Relaxed structures: P63/mmc PtSn(10-11) on C2/m Ga2O3(100)

2 cells of PtSn(10-11) on 3 of Ga2O3(100), with [2-1-1-3] along [011]; the film is strained by +2.6% and −4.3% in the plane and +1.3% along its normal. The learned potential PET-MAD placed the film on the substrate, for up to three pairs of terminations. DFT then relaxed up to 6 Å on each side of the interface, with the rest of the substrate held and the rest of the film rigid, and the same atoms of each slab alone.

The interface (48 Ga, 72 O, 16 Pt and 16 Sn atoms), relaxed in r2SCAN+rVV10:
152
Lattice="3.0397 5.807 0 -6.0793 5.807 0 0 0 48" pbc="T T F"
O -4.56 4.522 6.792
O -1.52 4.522 6.792
O 1.52 4.522 6.792
O -4.562 7.026 6.773
O -1.522 7.026 6.773
O 1.518 7.026 6.773
Ga -3.041 5.777 7.05
Ga -0.002 5.777 7.05
Ga -3.041 11.584 7.05
Ga -1.52 2.866 7.651
Ga -4.56 8.673 7.651
Ga -1.52 8.673 7.651
O 0 2.854 8.713
O -3.04 8.661 8.713
O -0.001 8.661 8.713
O -3.04 5.8 8.941
O 0 5.8 8.941
O -3.04 11.607 8.941
Ga -4.559 5.769 9.956
Ga -1.52 5.769 9.956
Ga 1.52 5.768 9.956
Ga -3.042 2.958 10.662
Ga -0.002 2.958 10.662
Ga -3.042 8.765 10.662
O -1.522 4.153 10.797
O 1.518 4.153 10.797
O -1.522 9.96 10.797
O -1.521 1.573 10.866
O -4.561 7.38 10.866
O -1.521 7.38 10.866
O 0 2.749 12.685
O -3.04 8.556 12.685
O 0 8.556 12.685
O 0 0.141 12.773
O -3.04 5.948 12.773
O 0 5.948 12.773
Ga -4.559 7.16 12.853
Ga -1.52 7.16 12.853
Ga 1.52 7.16 12.853
Ga -3.04 4.341 13.661
Ga 0 4.341 13.661
Ga -3.04 10.148 13.661
O -1.52 4.299 14.7
O 1.52 4.299 14.7
O -1.52 10.106 14.7
O -1.52 1.485 14.783
O -4.559 7.292 14.783
O -1.52 7.292 14.783
Ga 0 1.442 15.822
Ga -3.04 7.249 15.822
Ga 0 7.249 15.822
Ga -4.559 4.431 16.63
Ga -1.52 4.431 16.63
Ga 1.52 4.43 16.63
O -3.04 5.643 16.71
O 0 5.643 16.71
O -3.04 11.45 16.71
O -3.04 3.035 16.798
O 0 3.035 16.798
O -3.04 8.842 16.798
O -1.52 4.206 18.627
O 1.52 4.206 18.627
O -1.52 10.013 18.627
O -1.52 1.599 18.715
O -4.559 7.405 18.715
O -1.52 7.405 18.715
Ga 0 2.811 18.794
Ga -3.04 8.618 18.794
Ga 0 8.618 18.794
Ga -4.559 5.799 19.602
Ga -1.52 5.799 19.602
Ga 1.52 5.799 19.602
O -3.04 5.756 20.641
O 0 5.756 20.641
O -3.04 11.563 20.641
O -3.04 2.942 20.725
O 0 2.942 20.725
O -3.04 8.749 20.725
Ga -1.52 2.9 21.764
Ga -4.559 8.707 21.764
Ga -1.52 8.707 21.764
Ga 0 0.081 22.571
Ga -3.04 5.888 22.571
Ga 0 5.888 22.571
O -4.559 4.492 22.739
O -1.52 4.492 22.739
O 1.52 4.492 22.739
O -4.559 7.1 22.651
O -1.52 7.1 22.651
O 1.52 7.1 22.651
O -3.04 3.077 24.617
O 0.007 3.056 24.636
O -3.045 5.668 24.566
O -0.001 5.654 24.551
O -3.048 8.871 24.647
O -3.033 11.476 24.569
Ga -1.514 4.263 24.735
Ga 1.517 4.267 24.74
Ga -1.526 10.079 24.733
Ga 0.032 1.46 25.535
Ga -3.058 7.263 25.525
Ga 0.002 7.268 25.46
O 1.512 7.235 26.494
O -1.505 7.255 26.498
O -4.551 7.229 26.6
O -4.567 4.38 26.668
O -1.513 4.38 26.667
O 1.501 4.365 26.675
Ga -3.041 4.406 27.689
Ga -0.009 4.376 27.748
Ga -3.051 10.118 27.699
Ga -1.52 7.228 28.396
Ga 1.519 7.243 28.383
O -0.024 2.709 28.566
O 2.911 5.906 28.633
O -2.987 5.991 28.608
O 0.002 6.021 28.629
Ga -4.493 7.335 28.569
O -2.969 8.54 28.643
O -0.018 8.56 28.598
Pt -2.241 3.252 30.642
Pt -5.335 6.184 30.671
Sn 1.998 4.587 31.872
Sn -0.988 7.516 31.863
Pt -0.733 4.827 32.132
Pt -3.754 7.745 32.095
Sn -3.438 5.084 32.236
Sn -0.394 2.185 32.269
Pt 0.904 6.417 33.576
Pt -2.123 9.323 33.556
Sn -0.856 4.854 34.845
Sn -3.891 7.764 34.822
Pt -0.516 2.197 35.044
Pt -3.556 5.11 35.034
Sn -0.212 8.248 35.267
Sn -3.247 11.141 35.261
Pt 1.052 3.776 36.562
Pt -1.988 6.68 36.562
Sn -0.705 2.228 37.852
Sn -3.744 5.132 37.852
Pt 2.653 5.369 38.039
Pt -0.387 8.272 38.039
Sn -0.084 5.597 38.276
Sn -3.123 8.5 38.276
Pt -1.861 4.016 39.608
Pt -4.901 6.919 39.608
Sn 2.446 5.375 40.855
Sn -0.593 8.279 40.855
Pt -0.164 5.69 40.958
Pt -3.204 8.594 40.958
Sn 0.103 2.992 41.268
Sn -2.936 5.896 41.268

The strained slab of P63/mmc PtSn(10-11) alone (16 Pt and 16 Sn atoms), relaxed in r2SCAN+rVV10:
32
Lattice="3.0397 5.807 0 -6.0793 5.807 0 0 0 24" pbc="T T F"
Pt -2.349 3.218 6.768
Pt -5.389 6.121 6.768
Sn 1.97 4.588 7.767
Sn -1.07 7.492 7.767
Pt -0.709 4.863 8.076
Pt -3.748 7.767 8.076
Sn -0.414 2.186 8.222
Sn -3.454 5.089 8.222
Pt 0.892 6.43 9.563
Pt -2.148 9.334 9.563
Sn -0.855 4.857 10.8
Sn -3.894 7.76 10.8
Pt -0.515 2.207 11.004
Pt -3.555 5.111 11.004
Sn -0.221 8.255 11.23
Sn -3.261 11.159 11.23
Pt 1.064 3.78 12.526
Pt -1.976 6.684 12.526
Sn -0.693 2.232 13.815
Sn -3.732 5.135 13.815
Pt 2.665 5.372 14.002
Pt -0.375 8.276 14.002
Sn -0.072 5.6 14.239
Sn -3.111 8.504 14.239
Pt -1.849 4.019 15.571
Pt -4.889 6.923 15.571
Sn 2.458 5.379 16.819
Sn -0.581 8.282 16.819
Pt -0.152 5.694 16.921
Pt -3.192 8.597 16.921
Sn 0.115 2.996 17.231
Sn -2.924 5.899 17.231

The interface (48 Ga, 72 O, 16 Pt and 16 Sn atoms), relaxed in r2SCAN+rVV10:
152
Lattice="3.0397 5.807 0 -6.0793 5.807 0 0 0 48" pbc="T T F"
O -4.56 4.522 6.69
O -1.52 4.522 6.69
O 1.52 4.522 6.69
O -4.562 7.026 6.671
O -1.522 7.026 6.671
O 1.518 7.026 6.671
Ga -3.041 5.777 6.948
Ga -0.002 5.777 6.948
Ga -3.041 11.584 6.948
Ga -1.52 2.866 7.549
Ga -4.56 8.673 7.549
Ga -1.52 8.673 7.549
O 0 2.854 8.611
O -3.04 8.661 8.611
O -0.001 8.661 8.611
O -3.04 5.8 8.839
O 0 5.8 8.839
O -3.04 11.607 8.839
Ga -4.559 5.769 9.854
Ga -1.52 5.769 9.854
Ga 1.52 5.768 9.854
Ga -3.042 2.958 10.56
Ga -0.002 2.958 10.56
Ga -3.042 8.765 10.56
O -1.522 4.153 10.695
O 1.518 4.153 10.695
O -1.522 9.96 10.695
O -1.521 1.573 10.764
O -4.561 7.38 10.764
O -1.521 7.38 10.764
O 0 2.749 12.583
O -3.04 8.556 12.583
O 0 8.556 12.583
O 0 0.141 12.671
O -3.04 5.948 12.671
O 0 5.948 12.671
Ga -4.559 7.16 12.751
Ga -1.52 7.16 12.751
Ga 1.52 7.16 12.751
Ga -3.04 4.341 13.559
Ga 0 4.341 13.559
Ga -3.04 10.148 13.559
O -1.52 4.299 14.598
O 1.52 4.299 14.598
O -1.52 10.106 14.598
O -1.52 1.485 14.681
O -4.559 7.292 14.681
O -1.52 7.292 14.681
Ga 0 1.442 15.72
Ga -3.04 7.249 15.72
Ga 0 7.249 15.72
Ga -4.559 4.431 16.528
Ga -1.52 4.431 16.528
Ga 1.52 4.43 16.528
O -3.04 5.643 16.608
O 0 5.643 16.608
O -3.04 11.45 16.608
O -3.04 3.035 16.696
O 0 3.035 16.696
O -3.04 8.842 16.696
O -1.52 4.206 18.524
O 1.52 4.206 18.524
O -1.52 10.013 18.524
O -1.52 1.599 18.613
O -4.559 7.405 18.613
O -1.52 7.405 18.613
Ga 0 2.811 18.692
Ga -3.04 8.618 18.692
Ga 0 8.618 18.692
Ga -4.559 5.799 19.5
Ga -1.52 5.799 19.5
Ga 1.52 5.799 19.5
O -3.04 5.756 20.539
O 0 5.756 20.539
O -3.04 11.563 20.539
O -3.04 2.942 20.623
O 0 2.942 20.623
O -3.04 8.749 20.623
Ga -1.52 2.9 21.662
Ga -4.559 8.707 21.662
Ga -1.52 8.707 21.662
Ga 0 0.081 22.469
Ga -3.04 5.888 22.469
Ga 0 5.888 22.469
O -4.559 7.1 22.549
O -1.52 7.1 22.549
O 1.52 7.1 22.549
O -4.559 4.492 22.637
O -1.52 4.492 22.637
O 1.52 4.492 22.637
O 0.004 5.647 24.448
O -3.038 3.078 24.515
O -3.05 5.677 24.471
O -3.028 11.476 24.468
O 0.012 3.067 24.553
Ga -1.52 4.273 24.633
Ga 1.527 4.269 24.633
O -3.045 8.868 24.576
Ga -1.519 10.081 24.632
Ga 0.008 7.263 25.338
Ga 0.051 1.462 25.427
Ga -3.087 7.262 25.47
O -1.494 7.211 26.377
O 1.523 7.237 26.38
O -4.534 4.42 26.569
O -1.529 4.351 26.576
O 1.522 4.401 26.576
O -4.581 7.224 26.559
Ga -0.003 4.339 27.609
Ga -3.038 4.36 27.636
Ga -3.021 10.215 27.589
Ga 1.509 7.257 28.247
Ga -1.512 7.204 28.256
O -2.913 8.547 28.348
O 0.02 6.001 28.446
O -0.067 2.707 28.522
O -3.022 5.958 28.577
Ga -4.477 7.384 28.615
O 0.017 8.539 28.589
O -0.11 0.108 28.741
Sn 2.328 5.256 30.938
Sn -0.693 8.227 31.041
Pt -3.562 8.351 31.023
Pt -0.425 5.559 31.14
Sn -0.049 2.998 31.294
Sn -3.024 5.792 31.304
Pt 1.321 7.184 32.465
Pt -1.815 10.08 32.466
Sn -0.466 5.564 33.83
Sn -3.533 8.438 33.793
Pt -0.172 2.882 34.096
Pt -3.225 5.767 34.086
Sn -2.897 3.123 34.286
Sn -5.943 6.034 34.283
Pt 1.422 4.445 35.564
Pt -1.632 7.351 35.557
Sn -0.36 2.888 36.87
Sn -3.4 5.792 36.87
Pt -0.035 0.221 37.069
Pt -3.075 3.124 37.069
Sn 0.287 6.267 37.275
Sn -2.752 9.171 37.275
Pt -1.492 4.721 38.559
Pt -4.531 7.625 38.559
Sn -0.193 0.257 39.876
Sn -3.233 3.161 39.876
Pt 0.134 6.29 39.999
Pt -2.906 9.194 39.999
Sn 0.509 3.674 40.384
Sn -2.531 6.577 40.384
Pt -1.288 2.143 41.338
Pt -4.327 5.046 41.338

The strained slab of P63/mmc PtSn(10-11) alone (16 Pt and 16 Sn atoms), relaxed in r2SCAN+rVV10:
32
Lattice="3.0397 5.807 0 -6.0793 5.807 0 0 0 24" pbc="T T F"
Sn 2.398 5.258 6.801
Sn -0.641 8.162 6.801
Pt -0.379 5.462 7.069
Pt -3.419 8.366 7.069
Sn 0.043 2.87 7.17
Sn -2.997 5.774 7.17
Pt 1.312 7.127 8.435
Pt -1.728 10.03 8.435
Sn -0.461 5.536 9.742
Sn -3.501 8.44 9.742
Pt -0.143 2.863 9.975
Pt -3.182 5.766 9.975
Sn -2.862 3.113 10.184
Sn -5.902 6.016 10.184
Pt 1.441 4.451 11.471
Pt -1.599 7.355 11.471
Sn -0.322 2.896 12.767
Sn -3.361 5.8 12.767
Pt 0.003 0.229 12.967
Pt -3.037 3.133 12.967
Sn 0.326 6.276 13.172
Sn -2.713 9.179 13.172
Pt -1.453 4.73 14.456
Pt -4.493 7.633 14.456
Sn -0.154 0.266 15.774
Sn -3.194 3.169 15.774
Pt 0.173 6.299 15.896
Pt -2.867 9.202 15.896
Sn 0.548 3.682 16.282
Sn -2.492 6.585 16.282
Pt -1.249 2.151 17.235
Pt -4.289 5.055 17.235
